Relaxed structures from a DFT study of an adlayer of atomic H on Si-terminated TiSi(210) (axes b < c < a)

They can include metastable forms and reference structures, such as a clean host or a free molecule. Learned potentials proposed many of the starting structures, and made any amorphous part.

A slab (HSi32Ti32), relaxed in rev-vdW-DF2 with the first 36 atoms held:
65
Lattice="10.9641 0 0 -4.5495 8.8918 0 0 0 22.5" pbc="T T F"
Si -0.157 1.901 6
Si 4.657 3.206 6
Si -2.432 6.347 6
Si 2.382 7.652 6
Ti 2.087 3.151 6.142
Ti 6.984 4.295 6.142
Ti -0.188 7.597 6.142
Ti 4.709 8.741 6.142
Ti 1.447 0.019 6.636
Ti 6.344 1.162 6.636
Ti -0.828 4.465 6.636
Ti 4.069 5.608 6.636
Si 3.774 1.107 6.778
Si 8.588 2.413 6.778
Si 1.499 5.553 6.778
Si 6.313 6.859 6.778
Si 8.401 0.67 8.426
Si 2.251 1.975 8.426
Si 6.126 5.116 8.426
Si -0.024 6.421 8.426
Ti -0.319 1.92 8.568
Ti 4.578 3.064 8.568
Ti -2.594 6.366 8.568
Ti 2.303 7.51 8.568
Ti 7.73 3.234 9.062
Ti 1.663 4.377 9.062
Ti 5.455 7.68 9.062
Ti -0.612 8.823 9.062
Si 6.182 1.181 9.204
Si -0.907 4.322 9.204
Si 3.907 5.627 9.204
Si -3.182 8.768 9.204
Si -0.155 0.744 10.852
Si 3.72 3.885 10.852
Si -2.43 5.19 10.852
Si 1.445 8.331 10.852
Ti 8.23 0.684 11.034
Ti 2.174 1.819 11.039
Ti -0.104 6.267 11.039
Ti 5.948 5.129 11.053
Ti 5.32 1.999 11.513
Ti -0.742 3.144 11.507
Ti 3.044 6.448 11.503
Ti -3.026 7.589 11.506
Si 7.635 3.118 11.605
Si 1.522 4.35 11.623
Si 5.347 7.579 11.633
Si -0.758 8.789 11.624
Ti -2.486 5.068 13.349
Ti 1.304 8.371 13.35
Ti -0.21 0.633 13.355
Ti 3.592 3.949 13.387
Si 1.307 2.726 13.521
Si 6.231 3.876 13.475
Si -0.976 7.171 13.521
Si 3.91 8.365 13.525
Ti 2.93 0.82 13.764
Ti 7.864 1.897 13.765
Ti 0.649 5.265 13.764
Ti 5.559 6.317 13.765
Si 5.24 1.824 14.192
Si -0.938 3.176 14.181
Si 2.897 6.33 14.163
Si -3.227 7.617 14.182
H 4.919 4.707 14.505

A slab (HSi32Ti32), relaxed in rev-vdW-DF2 with the first 36 atoms held:
65
Lattice="10.9641 0 0 -4.5495 8.8918 0 0 0 22.5" pbc="T T F"
Si -0.157 1.901 6
Si 4.657 3.206 6
Si -2.432 6.347 6
Si 2.382 7.652 6
Ti 2.087 3.151 6.142
Ti 6.984 4.295 6.142
Ti -0.188 7.597 6.142
Ti 4.709 8.741 6.142
Ti 1.447 0.019 6.636
Ti 6.344 1.162 6.636
Ti -0.828 4.465 6.636
Ti 4.069 5.608 6.636
Si 3.774 1.107 6.778
Si 8.588 2.413 6.778
Si 1.499 5.553 6.778
Si 6.313 6.859 6.778
Si 8.401 0.67 8.426
Si 2.251 1.975 8.426
Si 6.126 5.116 8.426
Si -0.024 6.421 8.426
Ti -0.319 1.92 8.568
Ti 4.578 3.064 8.568
Ti -2.594 6.366 8.568
Ti 2.303 7.51 8.568
Ti 7.73 3.234 9.062
Ti 1.663 4.377 9.062
Ti 5.455 7.68 9.062
Ti -0.612 8.823 9.062
Si 6.182 1.181 9.204
Si -0.907 4.322 9.204
Si 3.907 5.627 9.204
Si -3.182 8.768 9.204
Si -0.155 0.744 10.852
Si 3.72 3.885 10.852
Si -2.43 5.19 10.852
Si 1.445 8.331 10.852
Ti 8.231 0.702 11.041
Ti 2.171 1.818 11.043
Ti 5.954 5.142 11.04
Ti -0.101 6.269 11.041
Ti 5.315 1.996 11.506
Ti -0.752 3.14 11.506
Ti 3.043 6.44 11.506
Ti -3.021 7.583 11.503
Si 7.615 3.138 11.634
Si 1.516 4.341 11.629
Si 5.345 7.584 11.62
Si -0.756 8.788 11.627
Ti -0.238 0.63 13.357
Ti 3.59 3.911 13.356
Ti -2.521 5.093 13.352
Ti 1.314 8.361 13.351
Si 1.317 2.72 13.535
Si 6.172 3.919 13.527
Si -0.969 7.17 13.53
Si 3.888 8.345 13.485
Ti 2.951 0.826 13.773
Ti 7.907 1.915 13.786
Ti 0.696 5.295 13.774
Ti 5.601 6.358 13.767
Si -0.924 3.316 14.14
Si 5.252 1.834 14.184
Si 2.98 6.279 14.189
Si -3.213 7.649 14.181
H 9.634 1.663 14.635

A slab (HSi32Ti32), relaxed in rev-vdW-DF2 with the first 36 atoms held:
65
Lattice="10.9641 0 0 -4.5495 8.8918 0 0 0 22.5" pbc="T T F"
Si -0.157 1.901 6
Si 4.657 3.206 6
Si -2.432 6.347 6
Si 2.382 7.652 6
Ti 2.087 3.151 6.142
Ti 6.984 4.295 6.142
Ti -0.188 7.597 6.142
Ti 4.709 8.741 6.142
Ti 1.447 0.019 6.636
Ti 6.344 1.162 6.636
Ti -0.828 4.465 6.636
Ti 4.069 5.608 6.636
Si 3.774 1.107 6.778
Si 8.588 2.413 6.778
Si 1.499 5.553 6.778
Si 6.313 6.859 6.778
Si 8.401 0.67 8.426
Si 2.251 1.975 8.426
Si 6.126 5.116 8.426
Si -0.024 6.421 8.426
Ti -0.319 1.92 8.568
Ti 4.578 3.064 8.568
Ti -2.594 6.366 8.568
Ti 2.303 7.51 8.568
Ti 7.73 3.234 9.062
Ti 1.663 4.377 9.062
Ti 5.455 7.68 9.062
Ti -0.612 8.823 9.062
Si 6.182 1.181 9.204
Si -0.907 4.322 9.204
Si 3.907 5.627 9.204
Si -3.182 8.768 9.204
Si -0.155 0.744 10.852
Si 3.72 3.885 10.852
Si -2.43 5.19 10.852
Si 1.445 8.331 10.852
Ti 8.225 0.699 11.04
Ti 2.176 1.814 11.042
Ti 5.952 5.152 11.031
Ti -0.093 6.257 11.03
Ti 5.312 1.997 11.532
Ti -0.751 3.14 11.509
Ti 3.041 6.436 11.501
Ti -3.033 7.584 11.5
Si 7.615 3.141 11.62
Si 1.522 4.331 11.63
Si 5.334 7.587 11.625
Si -0.762 8.784 11.612
Ti -2.481 5.06 13.35
Ti -0.22 0.616 13.353
Ti 3.598 3.892 13.365
Ti 1.268 8.371 13.386
Si 1.308 2.706 13.526
Si 6.193 3.969 13.487
Si -0.992 7.123 13.463
Si 3.884 8.364 13.516
Ti 2.983 0.81 13.765
Ti 7.848 1.914 13.771
Ti 0.66 5.254 13.771
Ti 5.586 6.374 13.777
Si 5.263 1.915 14.214
Si -0.932 3.17 14.189
Si 2.955 6.272 14.179
Si -3.201 7.625 14.185
H 4.571 0.222 14.608

A slab (HSi32Ti32), relaxed in rev-vdW-DF2 with the first 36 atoms held:
65
Lattice="10.9641 0 0 -4.5495 8.8918 0 0 0 22.5" pbc="T T F"
Si -0.157 1.901 6
Si 4.657 3.206 6
Si -2.432 6.347 6
Si 2.382 7.652 6
Ti 2.087 3.151 6.142
Ti 6.984 4.295 6.142
Ti -0.188 7.597 6.142
Ti 4.709 8.741 6.142
Ti 1.447 0.019 6.636
Ti 6.344 1.162 6.636
Ti -0.828 4.465 6.636
Ti 4.069 5.608 6.636
Si 3.774 1.107 6.778
Si 8.588 2.413 6.778
Si 1.499 5.553 6.778
Si 6.313 6.859 6.778
Si 8.401 0.67 8.426
Si 2.251 1.975 8.426
Si 6.126 5.116 8.426
Si -0.024 6.421 8.426
Ti -0.319 1.92 8.568
Ti 4.578 3.064 8.568
Ti -2.594 6.366 8.568
Ti 2.303 7.51 8.568
Ti 7.73 3.234 9.062
Ti 1.663 4.377 9.062
Ti 5.455 7.68 9.062
Ti -0.612 8.823 9.062
Si 6.182 1.181 9.204
Si -0.907 4.322 9.204
Si 3.907 5.627 9.204
Si -3.182 8.768 9.204
Si -0.155 0.744 10.852
Si 3.72 3.885 10.852
Si -2.43 5.19 10.852
Si 1.445 8.331 10.852
Ti 8.233 0.701 11.045
Ti 2.167 1.823 11.047
Ti 5.955 5.139 11.041
Ti -0.103 6.271 11.041
Ti 5.318 1.999 11.507
Ti -0.752 3.144 11.51
Ti 3.04 6.431 11.493
Ti -3.023 7.582 11.501
Si 7.621 3.138 11.643
Si 1.517 4.341 11.627
Si 5.344 7.583 11.616
Si -0.759 8.793 11.625
Ti -2.51 5.101 13.348
Ti -0.263 0.649 13.373
Ti 3.59 3.914 13.357
Si 3.869 8.324 13.447
Ti 1.311 8.365 13.353
Si 1.305 2.732 13.548
Si 6.174 3.928 13.534
Si -0.976 7.181 13.529
Ti 2.948 0.835 13.771
Ti 7.918 1.904 13.794
Ti 0.679 5.3 13.762
Ti 5.589 6.357 13.767
Si 5.251 1.842 14.184
Si -0.921 3.292 14.16
Si 2.974 6.282 14.195
Si -3.225 7.658 14.175
H 9.27 0.886 14.572

A slab (H4Si32Ti32), relaxed in rev-vdW-DF2 with the first 36 atoms held:
68
Lattice="10.9641 0 0 -4.5495 8.8918 0 0 0 22.5" pbc="T T F"
Si -0.157 1.901 6
Si 4.657 3.206 6
Si -2.432 6.347 6
Si 2.382 7.652 6
Ti 2.087 3.151 6.142
Ti 6.984 4.295 6.142
Ti -0.188 7.597 6.142
Ti 4.709 8.741 6.142
Ti 1.447 0.019 6.636
Ti 6.344 1.162 6.636
Ti -0.828 4.465 6.636
Ti 4.069 5.608 6.636
Si 3.774 1.107 6.778
Si 8.588 2.413 6.778
Si 1.499 5.553 6.778
Si 6.313 6.859 6.778
Si 8.401 0.67 8.426
Si 2.251 1.975 8.426
Si 6.126 5.116 8.426
Si -0.024 6.421 8.426
Ti -0.319 1.92 8.568
Ti 4.578 3.064 8.568
Ti -2.594 6.366 8.568
Ti 2.303 7.51 8.568
Ti 7.73 3.234 9.062
Ti 1.663 4.377 9.062
Ti 5.455 7.68 9.062
Ti -0.612 8.823 9.062
Si 6.182 1.181 9.204
Si -0.907 4.322 9.204
Si 3.907 5.627 9.204
Si -3.182 8.768 9.204
Si -0.155 0.744 10.852
Si 3.72 3.885 10.852
Si -2.43 5.19 10.852
Si 1.445 8.331 10.852
Ti 8.227 0.704 11.03
Ti 2.179 1.812 11.009
Ti 5.952 5.15 11.03
Ti -0.095 6.258 11.009
Ti 5.315 1.998 11.506
Ti 3.04 6.444 11.506
Ti -0.756 3.149 11.553
Si 7.607 3.137 11.623
Si 1.515 4.345 11.616
Ti -3.031 7.595 11.553
Si 5.332 7.582 11.623
Si -0.759 8.791 11.616
Ti -0.278 0.595 13.361
Si 1.375 2.629 13.403
Ti 3.567 3.919 13.352
Ti -2.553 5.04 13.361
Si -0.9 7.075 13.403
Ti 1.292 8.365 13.352
Si 6.101 3.933 13.473
Si 3.827 8.379 13.473
Ti 2.953 0.717 13.821
Ti 7.863 1.966 13.795
Ti 0.678 5.163 13.821
Ti 5.588 6.411 13.795
Si 5.214 1.841 14.198
Si -0.851 3.074 14.187
Si 2.939 6.287 14.198
Si -3.126 7.519 14.187
H 8.446 3.567 14.698
H 6.171 8.013 14.698
H -0.21 4.105 15.246
H -2.485 8.551 15.247

A slab (H4Si32Ti32), relaxed in rev-vdW-DF2 with the first 36 atoms held:
68
Lattice="10.9641 0 0 -4.5495 8.8918 0 0 0 22.5" pbc="T T F"
Si -0.157 1.901 6
Si 4.657 3.206 6
Si -2.432 6.347 6
Si 2.382 7.652 6
Ti 2.087 3.151 6.142
Ti 6.984 4.295 6.142
Ti -0.188 7.597 6.142
Ti 4.709 8.741 6.142
Ti 1.447 0.019 6.636
Ti 6.344 1.162 6.636
Ti -0.828 4.465 6.636
Ti 4.069 5.608 6.636
Si 3.774 1.107 6.778
Si 8.588 2.413 6.778
Si 1.499 5.553 6.778
Si 6.313 6.859 6.778
Si 8.401 0.67 8.426
Si 2.251 1.975 8.426
Si 6.126 5.116 8.426
Si -0.024 6.421 8.426
Ti -0.319 1.92 8.568
Ti 4.578 3.064 8.568
Ti -2.594 6.366 8.568
Ti 2.303 7.51 8.568
Ti 7.73 3.234 9.062
Ti 1.663 4.377 9.062
Ti 5.455 7.68 9.062
Ti -0.612 8.823 9.062
Si 6.182 1.181 9.204
Si -0.907 4.322 9.204
Si 3.907 5.627 9.204
Si -3.182 8.768 9.204
Si -0.155 0.744 10.852
Si 3.72 3.885 10.852
Si -2.43 5.19 10.852
Si 1.445 8.331 10.852
Ti 8.235 0.688 11.044
Ti 2.174 1.824 11.043
Ti 5.959 5.134 11.043
Ti -0.101 6.27 11.042
Ti 5.315 2.001 11.503
Ti -0.746 3.139 11.498
Ti 3.04 6.446 11.503
Ti -3.021 7.586 11.498
Si 7.624 3.125 11.624
Si 1.516 4.348 11.627
Si 5.349 7.571 11.624
Si -0.759 8.794 11.628
Ti -0.259 0.646 13.355
Ti 3.583 3.854 13.357
Ti -2.534 5.092 13.355
Ti 1.308 8.301 13.357
Si 1.294 2.714 13.484
Si 6.17 3.897 13.486
Si -0.981 7.16 13.485
Si 3.895 8.344 13.485
Ti 3.03 0.876 13.794
Ti 7.972 1.935 13.787
Ti 0.754 5.321 13.793
Ti 5.698 6.381 13.787
Si 5.402 1.752 14.152
Si -0.899 3.353 14.151
Si 3.127 6.198 14.15
Si -3.174 7.799 14.151
H 9.66 1.663 14.667
H 3.791 2.408 14.668
H 7.384 6.107 14.666
H 1.52 6.853 14.669

A slab (H4Si32Ti32), relaxed in rev-vdW-DF2 with the first 36 atoms held:
68
Lattice="10.9641 0 0 -4.5495 8.8918 0 0 0 22.5" pbc="T T F"
Si -0.157 1.901 6
Si 4.657 3.206 6
Si -2.432 6.347 6
Si 2.382 7.652 6
Ti 2.087 3.151 6.142
Ti 6.984 4.295 6.142
Ti -0.188 7.597 6.142
Ti 4.709 8.741 6.142
Ti 1.447 0.019 6.636
Ti 6.344 1.162 6.636
Ti -0.828 4.465 6.636
Ti 4.069 5.608 6.636
Si 3.774 1.107 6.778
Si 8.588 2.413 6.778
Si 1.499 5.553 6.778
Si 6.313 6.859 6.778
Si 8.401 0.67 8.426
Si 2.251 1.975 8.426
Si 6.126 5.116 8.426
Si -0.024 6.421 8.426
Ti -0.319 1.92 8.568
Ti 4.578 3.064 8.568
Ti -2.594 6.366 8.568
Ti 2.303 7.51 8.568
Ti 7.73 3.234 9.062
Ti 1.663 4.377 9.062
Ti 5.455 7.68 9.062
Ti -0.612 8.823 9.062
Si 6.182 1.181 9.204
Si -0.907 4.322 9.204
Si 3.907 5.627 9.204
Si -3.182 8.768 9.204
Si -0.155 0.744 10.852
Si 3.72 3.885 10.852
Si -2.43 5.19 10.852
Si 1.445 8.331 10.852
Ti 8.229 0.698 11.027
Ti 2.191 1.805 11.004
Ti 5.945 5.138 11.046
Ti -0.106 6.266 11.032
Ti 5.312 1.987 11.502
Ti 3.045 6.458 11.525
Ti -3.028 7.588 11.5
Ti -0.755 3.148 11.552
Si 7.621 3.115 11.6
Si 1.514 4.364 11.601
Si 5.342 7.587 11.631
Si -0.758 8.77 11.625
Ti -2.544 5.026 13.343
Ti -0.206 0.636 13.369
Si 1.37 2.641 13.352
Si 6.151 3.884 13.409
Ti 3.549 3.977 13.4
Ti 1.297 8.354 13.362
Si -0.979 7.115 13.51
Si 3.909 8.441 13.486
Ti 2.953 0.766 13.783
Ti 7.873 1.994 13.805
Ti 0.705 5.192 13.797
Ti 5.52 6.328 13.777
Si 5.24 1.822 14.194
Si -0.823 3.094 14.198
Si 2.907 6.428 14.196
Si -3.228 7.595 14.177
H 4.898 4.71 14.543
H 8.468 3.588 14.704
H 2.3 4.681 14.691
H -0.143 4.116 15.24

A slab (H4Si32Ti32), relaxed in rev-vdW-DF2 with the first 36 atoms held:
68
Lattice="10.9641 0 0 -4.5495 8.8918 0 0 0 22.5" pbc="T T F"
Si -0.157 1.901 6
Si 4.657 3.206 6
Si -2.432 6.347 6
Si 2.382 7.652 6
Ti 2.087 3.151 6.142
Ti 6.984 4.295 6.142
Ti -0.188 7.597 6.142
Ti 4.709 8.741 6.142
Ti 1.447 0.019 6.636
Ti 6.344 1.162 6.636
Ti -0.828 4.465 6.636
Ti 4.069 5.608 6.636
Si 3.774 1.107 6.778
Si 8.588 2.413 6.778
Si 1.499 5.553 6.778
Si 6.313 6.859 6.778
Si 8.401 0.67 8.426
Si 2.251 1.975 8.426
Si 6.126 5.116 8.426
Si -0.024 6.421 8.426
Ti -0.319 1.92 8.568
Ti 4.578 3.064 8.568
Ti -2.594 6.366 8.568
Ti 2.303 7.51 8.568
Ti 7.73 3.234 9.062
Ti 1.663 4.377 9.062
Ti 5.455 7.68 9.062
Ti -0.612 8.823 9.062
Si 6.182 1.181 9.204
Si -0.907 4.322 9.204
Si 3.907 5.627 9.204
Si -3.182 8.768 9.204
Si -0.155 0.744 10.852
Si 3.72 3.885 10.852
Si -2.43 5.19 10.852
Si 1.445 8.331 10.852
Ti 8.234 0.689 11.043
Ti 2.174 1.824 11.043
Ti 5.959 5.135 11.044
Ti -0.101 6.269 11.043
Ti 5.316 2 11.502
Ti -0.747 3.14 11.498
Ti 3.04 6.447 11.501
Ti -3.021 7.586 11.498
Si 7.623 3.127 11.624
Si 1.516 4.347 11.627
Si 5.348 7.572 11.625
Si -0.758 8.793 11.627
Ti -0.258 0.647 13.356
Ti 3.582 3.857 13.359
Ti -2.533 5.094 13.356
Ti 1.31 8.303 13.359
Si 1.295 2.714 13.487
Si 6.171 3.901 13.488
Si -0.978 7.162 13.489
Si 3.896 8.348 13.488
Ti 3.03 0.875 13.794
Ti 7.972 1.938 13.787
Ti 0.755 5.322 13.793
Ti 5.697 6.383 13.787
Si 3.126 6.202 14.148
Si 5.401 1.755 14.15
Si -0.899 3.354 14.15
Si -3.173 7.799 14.151
H 9.66 1.665 14.662
H 3.794 2.408 14.662
H 7.385 6.111 14.663
H 1.531 6.854 14.664

A slab (H6Si32Ti32), relaxed in rev-vdW-DF2 with the first 36 atoms held:
70
Lattice="10.9641 0 0 -4.5495 8.8918 0 0 0 22.5" pbc="T T F"
Si -0.157 1.901 6
Si 4.657 3.206 6
Si -2.432 6.347 6
Si 2.382 7.652 6
Ti 2.087 3.151 6.142
Ti 6.984 4.295 6.142
Ti -0.188 7.597 6.142
Ti 4.709 8.741 6.142
Ti 1.447 0.019 6.636
Ti 6.344 1.162 6.636
Ti -0.828 4.465 6.636
Ti 4.069 5.608 6.636
Si 3.774 1.107 6.778
Si 8.588 2.413 6.778
Si 1.499 5.553 6.778
Si 6.313 6.859 6.778
Si 8.401 0.67 8.426
Si 2.251 1.975 8.426
Si 6.126 5.116 8.426
Si -0.024 6.421 8.426
Ti -0.319 1.92 8.568
Ti 4.578 3.064 8.568
Ti -2.594 6.366 8.568
Ti 2.303 7.51 8.568
Ti 7.73 3.234 9.062
Ti 1.663 4.377 9.062
Ti 5.455 7.68 9.062
Ti -0.612 8.823 9.062
Si 6.182 1.181 9.204
Si -0.907 4.322 9.204
Si 3.907 5.627 9.204
Si -3.182 8.768 9.204
Si -0.155 0.744 10.852
Si 3.72 3.885 10.852
Si -2.43 5.19 10.852
Si 1.445 8.331 10.852
Ti 8.231 0.702 11.011
Ti 2.189 1.808 10.991
Ti 5.944 5.138 11.044
Ti -0.097 6.259 11.01
Ti 5.319 1.995 11.5
Ti -0.756 3.151 11.544
Ti 3.042 6.458 11.518
Si 7.619 3.119 11.6
Si 1.514 4.359 11.606
Ti -3.032 7.592 11.553
Si 5.338 7.579 11.623
Si -0.761 8.787 11.62
Si 1.348 2.588 13.326
Ti -0.259 0.599 13.362
Si 6.129 3.896 13.414
Ti 3.517 3.971 13.408
Ti -2.555 5.025 13.352
Si -0.895 7.059 13.408
Ti 1.294 8.373 13.356
Si 3.844 8.444 13.421
Ti 2.935 0.705 13.822
Ti 7.86 2.002 13.808
Ti 0.753 5.138 13.833
Ti 5.538 6.39 13.805
Si 5.21 1.832 14.2
Si -0.83 3.074 14.193
Si 2.915 6.446 14.202
Si -3.134 7.497 14.184
H 4.902 4.729 14.512
H 8.46 3.592 14.723
H 2.254 4.459 14.745
H 6.147 7.998 14.683
H -2.514 8.541 15.238
H -0.131 4.066 15.253

A slab (H6Si32Ti32), relaxed in rev-vdW-DF2 with the first 36 atoms held:
70
Lattice="10.9641 0 0 -4.5495 8.8918 0 0 0 22.5" pbc="T T F"
Si -0.157 1.901 6
Si 4.657 3.206 6
Si -2.432 6.347 6
Si 2.382 7.652 6
Ti 2.087 3.151 6.142
Ti 6.984 4.295 6.142
Ti -0.188 7.597 6.142
Ti 4.709 8.741 6.142
Ti 1.447 0.019 6.636
Ti 6.344 1.162 6.636
Ti -0.828 4.465 6.636
Ti 4.069 5.608 6.636
Si 3.774 1.107 6.778
Si 8.588 2.413 6.778
Si 1.499 5.553 6.778
Si 6.313 6.859 6.778
Si 8.401 0.67 8.426
Si 2.251 1.975 8.426
Si 6.126 5.116 8.426
Si -0.024 6.421 8.426
Ti -0.319 1.92 8.568
Ti 4.578 3.064 8.568
Ti -2.594 6.366 8.568
Ti 2.303 7.51 8.568
Ti 7.73 3.234 9.062
Ti 1.663 4.377 9.062
Ti 5.455 7.68 9.062
Ti -0.612 8.823 9.062
Si 6.182 1.181 9.204
Si -0.907 4.322 9.204
Si 3.907 5.627 9.204
Si -3.182 8.768 9.204
Si -0.155 0.744 10.852
Si 3.72 3.885 10.852
Si -2.43 5.19 10.852
Si 1.445 8.331 10.852
Ti 8.229 0.71 11.023
Ti 2.197 1.804 10.992
Ti 5.946 5.147 11.034
Ti -0.095 6.256 11.008
Ti 5.316 1.991 11.497
Ti -0.769 3.152 11.537
Ti 3.037 6.453 11.516
Si 7.598 3.138 11.622
Si 1.512 4.346 11.598
Ti -3.033 7.592 11.552
Si 5.333 7.581 11.616
Si -0.757 8.777 11.621
Si 1.322 2.577 13.3
Ti -0.269 0.583 13.355
Ti 3.501 3.892 13.409
Ti -2.551 5.036 13.364
Si -0.891 7.054 13.414
Ti 1.304 8.319 13.362
Si 3.842 8.429 13.442
Si 6.088 3.947 13.47
Ti 2.98 0.736 13.808
Ti 7.898 2.006 13.804
Ti 0.758 5.145 13.821
Ti 5.591 6.438 13.806
Si 5.319 1.777 14.148
Si -0.82 3.08 14.189
Si 2.985 6.362 14.209
Si -3.098 7.532 14.195
H 3.732 2.367 14.663
H 8.472 3.592 14.73
H 2.272 4.479 14.714
H 6.175 8.03 14.706
H -0.114 4.083 15.238
H -2.48 8.595 15.244

A slab (H6Si32Ti32), relaxed in rev-vdW-DF2 with the first 36 atoms held:
70
Lattice="10.9641 0 0 -4.5495 8.8918 0 0 0 22.5" pbc="T T F"
Si -0.157 1.901 6
Si 4.657 3.206 6
Si -2.432 6.347 6
Si 2.382 7.652 6
Ti 2.087 3.151 6.142
Ti 6.984 4.295 6.142
Ti -0.188 7.597 6.142
Ti 4.709 8.741 6.142
Ti 1.447 0.019 6.636
Ti 6.344 1.162 6.636
Ti -0.828 4.465 6.636
Ti 4.069 5.608 6.636
Si 3.774 1.107 6.778
Si 8.588 2.413 6.778
Si 1.499 5.553 6.778
Si 6.313 6.859 6.778
Si 8.401 0.67 8.426
Si 2.251 1.975 8.426
Si 6.126 5.116 8.426
Si -0.024 6.421 8.426
Ti -0.319 1.92 8.568
Ti 4.578 3.064 8.568
Ti -2.594 6.366 8.568
Ti 2.303 7.51 8.568
Ti 7.73 3.234 9.062
Ti 1.663 4.377 9.062
Ti 5.455 7.68 9.062
Ti -0.612 8.823 9.062
Si 6.182 1.181 9.204
Si -0.907 4.322 9.204
Si 3.907 5.627 9.204
Si -3.182 8.768 9.204
Si -0.155 0.744 10.852
Si 3.72 3.885 10.852
Si -2.43 5.19 10.852
Si 1.445 8.331 10.852
Ti 8.223 0.716 11.021
Ti 2.193 1.802 10.993
Ti 5.948 5.162 11.021
Ti -0.082 6.248 10.993
Ti 5.311 1.993 11.515
Ti -0.768 3.145 11.542
Ti 3.037 6.439 11.515
Ti -3.042 7.591 11.542
Si 7.596 3.142 11.613
Si 1.512 4.333 11.605
Si 5.321 7.588 11.613
Si -0.763 8.78 11.606
Si 1.353 2.562 13.337
Si -0.92 7.007 13.337
Ti -0.271 0.575 13.364
Ti 3.523 3.917 13.405
Si 6.095 3.986 13.426
Ti -2.546 5.022 13.364
Ti 1.248 8.363 13.405
Si 3.821 8.433 13.427
Ti 3.009 0.687 13.82
Ti 7.84 2.009 13.806
Ti 0.734 5.133 13.818
Ti 5.566 6.455 13.806
Si 5.228 1.927 14.212
Si -0.828 3.054 14.187
Si 2.954 6.373 14.211
Si -3.103 7.499 14.186
H 4.545 0.066 14.707
H 8.453 3.588 14.717
H 2.275 4.524 14.708
H 6.18 8.033 14.718
H -0.137 4.058 15.24
H -2.411 8.499 15.242

A slab (H6Si32Ti32), relaxed in rev-vdW-DF2 with the first 36 atoms held:
70
Lattice="10.9641 0 0 -4.5495 8.8918 0 0 0 22.5" pbc="T T F"
Si -0.157 1.901 6
Si 4.657 3.206 6
Si -2.432 6.347 6
Si 2.382 7.652 6
Ti 2.087 3.151 6.142
Ti 6.984 4.295 6.142
Ti -0.188 7.597 6.142
Ti 4.709 8.741 6.142
Ti 1.447 0.019 6.636
Ti 6.344 1.162 6.636
Ti -0.828 4.465 6.636
Ti 4.069 5.608 6.636
Si 3.774 1.107 6.778
Si 8.588 2.413 6.778
Si 1.499 5.553 6.778
Si 6.313 6.859 6.778
Si 8.401 0.67 8.426
Si 2.251 1.975 8.426
Si 6.126 5.116 8.426
Si -0.024 6.421 8.426
Ti -0.319 1.92 8.568
Ti 4.578 3.064 8.568
Ti -2.594 6.366 8.568
Ti 2.303 7.51 8.568
Ti 7.73 3.234 9.062
Ti 1.663 4.377 9.062
Ti 5.455 7.68 9.062
Ti -0.612 8.823 9.062
Si 6.182 1.181 9.204
Si -0.907 4.322 9.204
Si 3.907 5.627 9.204
Si -3.182 8.768 9.204
Si -0.155 0.744 10.852
Si 3.72 3.885 10.852
Si -2.43 5.19 10.852
Si 1.445 8.331 10.852
Ti 8.231 0.713 10.997
Ti 2.188 1.806 11.004
Ti 5.946 5.136 11.035
Ti -0.099 6.261 11.022
Ti 5.313 1.993 11.505
Ti -0.76 3.151 11.547
Ti -3.024 7.586 11.52
Si 7.62 3.12 11.601
Si 1.509 4.356 11.605
Ti 3.045 6.44 11.562
Si 5.352 7.569 11.619
Si -0.759 8.77 11.617
Si 3.835 8.486 13.333
Ti -0.228 0.591 13.394
Si 1.351 2.618 13.352
Ti 3.523 3.945 13.364
Si 6.13 3.898 13.392
Ti -2.556 5.041 13.359
Ti 1.282 8.364 13.365
Si -0.931 7.091 13.475
Ti 2.946 0.741 13.784
Ti 7.853 2.014 13.815
Ti 0.721 5.164 13.822
Ti 5.497 6.399 13.826
Si 5.229 1.83 14.195
Si -0.832 3.093 14.209
Si 2.88 6.464 14.226
Si -3.161 7.56 14.21
H 4.894 4.683 14.455
H 8.458 3.606 14.721
H 6 8.018 14.652
H 2.364 4.779 14.766
H -0.125 4.09 15.267
H 4.098 6.547 15.27

A slab (H8Si32Ti32), relaxed in rev-vdW-DF2 with the first 36 atoms held:
72
Lattice="10.9641 0 0 -4.5495 8.8918 0 0 0 22.5" pbc="T T F"
Si -0.157 1.901 6
Si 4.657 3.206 6
Si -2.432 6.347 6
Si 2.382 7.652 6
Ti 2.087 3.151 6.142
Ti 6.984 4.295 6.142
Ti -0.188 7.597 6.142
Ti 4.709 8.741 6.142
Ti 1.447 0.019 6.636
Ti 6.344 1.162 6.636
Ti -0.828 4.465 6.636
Ti 4.069 5.608 6.636
Si 3.774 1.107 6.778
Si 8.588 2.413 6.778
Si 1.499 5.553 6.778
Si 6.313 6.859 6.778
Si 8.401 0.67 8.426
Si 2.251 1.975 8.426
Si 6.126 5.116 8.426
Si -0.024 6.421 8.426
Ti -0.319 1.92 8.568
Ti 4.578 3.064 8.568
Ti -2.594 6.366 8.568
Ti 2.303 7.51 8.568
Ti 7.73 3.234 9.062
Ti 1.663 4.377 9.062
Ti 5.455 7.68 9.062
Ti -0.612 8.823 9.062
Si 6.182 1.181 9.204
Si -0.907 4.322 9.204
Si 3.907 5.627 9.204
Si -3.182 8.768 9.204
Si -0.155 0.744 10.852
Si 3.72 3.885 10.852
Si -2.43 5.19 10.852
Si 1.445 8.331 10.852
Ti 8.228 0.706 10.994
Ti 2.187 1.807 10.994
Ti 5.947 5.142 11.022
Ti -0.084 6.254 10.993
Ti 5.315 2.003 11.509
Ti -0.755 3.148 11.546
Ti -3.038 7.596 11.541
Si 7.622 3.117 11.591
Si 1.512 4.345 11.612
Ti 3.045 6.434 11.561
Si 5.338 7.57 11.622
Si -0.765 8.788 11.605
Si -0.945 7.004 13.332
Si 3.806 8.483 13.335
Ti -0.271 0.598 13.36
Si 1.357 2.576 13.354
Ti 3.524 3.926 13.381
Si 6.13 3.943 13.356
Ti -2.55 5.01 13.362
Ti 1.221 8.376 13.401
Ti 3.003 0.68 13.822
Ti 7.829 2.033 13.818
Ti 0.725 5.134 13.834
Ti 5.483 6.431 13.848
Si 5.235 1.91 14.21
Si -0.828 3.074 14.204
Si 2.865 6.466 14.235
Si -3.149 7.479 14.188
H 4.889 4.702 14.445
H 8.452 3.601 14.737
H 6.126 8.012 14.732
H -0.049 8.879 14.729
H 2.363 4.75 14.778
H -2.466 8.499 15.228
H -0.111 4.053 15.271
H 4.084 6.553 15.286
